Relaxed surfaces of NTi2Hf (P63/mmc)

Miller indices refer to the conventional cell with roughly a = 3.0 Å, c = 14.7 Å. A slab's termination, or an adsorbate's site, needn't be the most stable one. Unless it was free, the lattice is the bulk crystal's, which may come from another functional.

A (0001) slab with F added as an adsorbate (FHf8N8Ti16), relaxed in r2SCAN with the first 16 atoms held:
33
Lattice="6.0503 0 0 -3.0252 5.2398 0 0 0 27.3097" pbc="T T F"
Hf 1.513 0.873 6.29
Hf 4.538 0.873 6.29
Hf 0 3.493 6.29
Hf 3.025 3.493 6.29
Ti 0 1.747 8.784
Ti 3.025 1.747 8.784
Ti -1.513 4.366 8.784
Ti 1.513 4.366 8.784
N 0 0 9.966
N 3.025 0 9.966
N -1.513 2.62 9.966
N 1.513 2.62 9.966
Ti 1.513 0.873 11.128
Ti 4.538 0.873 11.128
Ti 0 3.493 11.128
Ti 3.025 3.493 11.128
Hf 0.001 1.747 13.675
Hf 3.024 1.747 13.675
Hf -1.513 4.366 13.671
Hf 1.513 4.365 13.675
Ti 1.513 0.884 16.242
Ti 4.538 0.873 16.234
Ti 0.009 3.488 16.242
Ti 3.016 3.488 16.242
N 3.03 0.003 17.427
N 6.045 0.003 17.427
N 1.513 2.62 17.376
N 4.538 2.614 17.427
Ti 0.024 1.761 18.529
Ti 3.001 1.761 18.529
Ti 1.513 4.339 18.529
Ti -1.513 4.366 18.479
F 4.538 0.873 19.719

A (0001) slab with F added as an adsorbate (FHf8N8Ti16), relaxed in r2SCAN with the first 16 atoms held:
33
Lattice="6.0503 0 0 -3.0252 5.2398 0 0 0 27.3097" pbc="T T F"
Ti 0 1.747 6.281
Ti 3.025 1.747 6.281
Ti -1.513 4.366 6.281
Ti 1.513 4.366 6.281
N 0 0 7.38
N 3.025 0 7.38
N -1.513 2.62 7.38
N 1.513 2.62 7.38
Ti 1.513 0.873 8.551
Ti 4.538 0.873 8.551
Ti 0 3.493 8.551
Ti 3.025 3.493 8.551
Hf 0 1.747 11.128
Hf 3.025 1.747 11.128
Hf -1.513 4.366 11.128
Hf 1.513 4.366 11.128
Ti 1.505 0.878 13.67
Ti 4.546 0.878 13.67
Ti 0 3.484 13.67
Ti 3.025 3.493 13.655
N 3.025 0 14.826
N 1.515 2.622 14.844
N 4.535 2.622 14.844
N 3.025 5.237 14.844
Ti 3.025 1.741 15.996
Ti -1.508 4.369 15.996
Ti 1.508 4.369 15.996
Ti 0 1.747 16.072
Hf 3.025 3.493 18.341
Hf 1.482 0.891 18.561
Hf 4.568 0.891 18.562
Hf 0 3.458 18.561
F 3.025 0 19.858
